Relaxed structures: amorphous Si86B14 oxynitride with 28% N

A learned potential made each cell by melting and quenching, and DFT then relaxed it at 0 K.

A cell of the glass, with its volume free (B5N17O44Si31), relaxed in r2SCAN+rVV10:
97
Lattice="10.909 0 0 0 10.909 0 0 0 10.909" pbc="T T T"
O 4.129 6.314 -0.001
O 6.423 5.041 0.125
O 8.87 6.771 0.224
B 1.858 9.336 0.151
N 7.625 0.555 0.399
N 8.148 9.341 0.685
B 8.79 10.638 0.832
N 10.202 0.068 0.942
Si 5.456 6.124 0.858
O 6.369 7.46 1.014
Si 6.555 1.639 1.149
Si 7.967 7.734 1.125
Si 1.586 2.546 1.322
O 1.586 4.188 1.407
O 2.086 9.847 1.428
O 5.318 0.877 1.943
O 3.067 2.165 1.864
O 9.216 4.582 2.336
O 5.125 5.528 2.337
O 0.506 1.934 2.392
B 1.847 4.958 2.418
N 7.386 2.342 2.472
Si 10.7 0.477 2.568
O 8.499 7.403 2.619
O 0.787 7.955 2.733
Si 4.145 1.519 2.873
Si 1.772 9.238 2.896
Si 8.102 3.721 3.187
Si 8.893 5.96 3.243
O 9.23 0.405 3.29
N 2.058 5.695 3.451
O 3.176 8.628 3.521
N 0.769 10.47 3.68
O 3.408 0.431 3.814
Si 8.051 1.37 3.784
N 7.421 5.201 3.819
Si 5.805 5.751 3.789
O 4.798 2.568 3.944
Si 0.873 6.789 3.878
O 5.591 7.335 4.135
N 10.226 6.107 4.239
O 8.669 2.755 4.442
Si 4.305 8.174 4.623
O 4.972 4.972 4.916
N 7.16 0.553 5.032
N 4.953 9.679 5.164
Si 4.844 3.432 5.325
Si 3.62 10.712 5.309
Si 0.904 10.877 5.383
N 0.879 7.538 5.471
O 1.48 1.509 5.685
Si 10.342 6.712 5.823
Si 6.393 10.102 5.849
O 3.533 7.537 5.893
N 2.225 9.897 5.896
O 3.431 3.388 6.133
O 8.906 7.412 6.11
N 6.314 3.081 6.265
O 10.459 10.786 6.312
O 3.964 0.973 6.378
Si 7.179 1.605 6.425
Si 2.125 8.219 6.412
Si 2.722 2.029 6.633
O 10.685 5.725 7.042
O 6.783 5.949 6.973
N 6.894 8.843 6.953
O 8.661 4.164 7.069
O 8.621 1.596 7.153
Si 7.68 7.314 7.151
O 6.417 0.267 7.303
Si 7.066 4.346 7.255
Si 9.712 0.463 7.654
Si 9.996 4.558 7.898
O 1.924 8.09 7.99
O 0.184 3.436 8.132
O 2.316 2.046 8.184
Si 7.188 9.933 8.239
O 8.757 10.243 8.361
O 6.632 3.888 8.733
O 8.276 7.358 8.667
N 10.69 0.989 8.909
Si 0.927 2.302 8.981
O 9.507 5.102 9.33
N 2.246 5.702 9.384
Si 1.603 7.211 9.367
O 10.854 7.379 9.461
Si 9.43 6.685 9.643
O 6.515 9.81 9.691
O 4.2 4.23 9.773
B 3.45 5.438 9.983
Si 5.746 3.915 10.082
O 1.304 10.205 10.167
Si 0.272 0.494 10.483
N 1.114 2.037 10.687
O 2.122 8.087 10.687
B 7.229 10.146 10.824
O 5.893 2.526 10.894

A cell of the glass, with its volume free (B5N17O44Si31), relaxed in r2SCAN+rVV10:
97
Lattice="10.8662 0 0 0 10.8662 0 0 0 10.8662" pbc="T T T"
O 7.859 9.902 0.025
O 6.203 4.129 0.209
Si 5.103 5.274 0.549
O 9.516 0.782 0.554
Si 6.271 2.552 0.638
B 4.283 0.558 0.729
O 2.099 2.422 0.683
Si 7.895 0.646 0.824
N 4.699 1.955 1.018
N 3.607 4.6 1.032
O 2.88 7.188 1.38
Si 8.026 9.148 1.422
Si 3.418 2.996 1.469
Si 1.334 7.587 1.469
O 7.009 7.958 1.626
O 3.395 10.788 1.563
N 7.526 2.259 1.79
O 9.58 8.739 1.915
N 5.202 6.111 2.06
Si 3.5 5.899 2.263
O 0.475 6.46 2.304
N 7.742 10.543 2.348
N 1.332 9.146 2.357
O 0.888 3.768 2.721
Si 10.66 9.581 2.736
Si 6.309 7.093 2.787
Si 2.597 10.296 2.861
O 3.15 2.75 3.071
O 7.578 6.153 3.238
Si 1.134 5.325 3.343
Si 7.747 2.578 3.397
Si 1.601 2.466 3.482
N 1.733 0.697 3.646
N 2.705 5.667 3.669
O 9.017 3.823 3.867
O 3.612 9.58 3.895
Si 8.412 10.671 3.873
O 5.676 7.95 4.012
N 10.178 10.588 3.977
N 6.657 3.609 4.236
Si 7.734 4.955 4.245
O 8.145 1.339 4.367
O 0.174 5.19 4.702
O 8.005 9.327 4.72
N 0.407 2.388 4.803
Si 0.541 0.664 4.912
Si 4.684 8.893 4.889
Si 10.344 3.777 5.053
O 8.017 5.606 5.674
O 5.497 10.004 5.747
Si 6.074 3.198 5.798
O 5.797 1.637 5.997
O 4.848 4.224 5.991
O 3.89 8.049 6.009
Si 8.314 9.297 6.322
O 2.909 2.153 6.483
O 9.664 3.848 6.531
O 9.905 9.262 6.546
N 0.952 0.195 6.58
Si 6.196 0.245 6.72
O 7.79 10.778 6.738
O 7.114 3.584 7.029
Si 8.319 4.664 6.98
B 4.704 4.822 7.213
O 7.717 8.06 7.161
Si 2.352 0.877 7.407
O 5.091 6.115 7.383
Si 3.984 7.332 7.44
O 1.629 4.415 7.586
Si 10.851 10.025 7.603
Si 2.76 3.258 7.741
O 2.566 6.617 7.669
O 3.167 10.424 7.893
B 1.584 5.741 7.986
O 4.099 4.075 8.197
O 8.338 5.666 8.226
N 5.743 0.106 8.328
O 0.773 8.875 8.44
Si 8.077 7.252 8.544
O 9.943 0.013 8.681
O 0.524 6.196 8.715
N 4.574 8.29 8.748
N 2.371 1.968 8.777
Si 4.419 9.998 8.879
Si 0.164 7.657 9.346
O 9.409 7.788 9.282
B 5.466 7.374 9.531
O 6.828 7.473 9.522
B 5.92 0.538 9.704
O 10.81 2.352 9.832
Si 10.347 0.782 10.053
Si 1.486 1.867 10.196
O 4.911 6.342 10.212
O 1.027 0.285 10.418
N 6.874 1.359 10.429
N 4.751 10.786 10.396
O 0.688 7.79 10.862
